Relaxed point defects in YBi12O20 (I23)

Each is one defect in a periodic cell, named by the atoms that it adds and removes. Nearby atoms may have rearranged, and its site needn't be the most stable one. Unless it was free, the lattice is the bulk crystal's, which may come from another functional.

One O vacancy (Bi24O39Y2), relaxed in r2SCAN:
65
Lattice="0 0 -10.2127 0 10.2127 0 10.2127 0 0" pbc="T T T"
Bi 1.764 3.041 -10.128
O 3.647 7.575 -10.13
O 9.073 1.286 -9.06
O 2.474 4.934 -8.887
O 7.585 4.999 -8.866
O 1.181 9.024 -8.814
O 8.506 8.536 -8.596
Bi 6.874 10.116 -8.383
Bi 3.132 0.016 -8.336
O 1.846 1.853 -8.299
Bi 4.902 6.84 -8.335
Bi 5.056 3.305 -8.11
O 0.031 6.403 -7.668
O 5.269 8.772 -7.672
O 4.964 1.31 -7.585
O 9.97 3.674 -7.624
Bi 10.133 1.669 -7.135
O 3.075 7.018 -7.031
Bi 10.048 8.355 -6.978
Bi 8.336 4.955 -6.924
Bi 1.806 5.165 -6.943
O 6.601 3.499 -6.574
O 7.685 0.12 -6.507
O 3.834 3.94 -6.486
O 2.48 10.052 -6.375
O 6.089 6.379 -6.312
O 8.677 7.494 -5.28
Bi 3.186 8.225 -5.177
Bi 6.771 1.645 -5.068
O 8.741 2.405 -5.114
Bi 6.699 8.022 -5.09
O 1.223 2.452 -4.97
Bi 3.171 1.688 -4.917
Y 5.183 4.835 -4.936
O 1.273 7.524 -4.864
O 3.65 6.211 -4.023
O 6.458 3.543 -3.657
O 2.409 0.105 -3.637
O 6.535 6.458 -3.572
Bi 9.962 1.587 -3.538
O 3.529 3.498 -3.541
O 7.696 0.394 -3.421
Bi 1.977 5.028 -3.422
Bi 8.343 4.926 -3.343
Bi 10.082 8.262 -3.231
O 5.078 8.733 -2.556
O 4.962 1.28 -2.548
O 9.915 6.355 -2.47
O 9.537 3.255 -2.347
Bi 5.102 3.221 -1.755
Bi 5.114 6.797 -1.784
Bi 6.557 10.193 -1.721
O 1.418 8.496 -1.615
Bi 2.973 10.123 -1.649
O 7.568 5.05 -1.387
O 2.504 5.269 -1.434
O 8.681 8.806 -1.313
O 1.186 1.103 -1.089
O 6.774 2.273 -0.534
O 3.68 2.351 -0.177
Bi 8.462 3.411 -0.121
Bi 1.731 6.782 -0.054
Bi 8.363 6.929 -0.064
O 6.371 7.504 -0.123
Y 10.067 9.922 -0.007
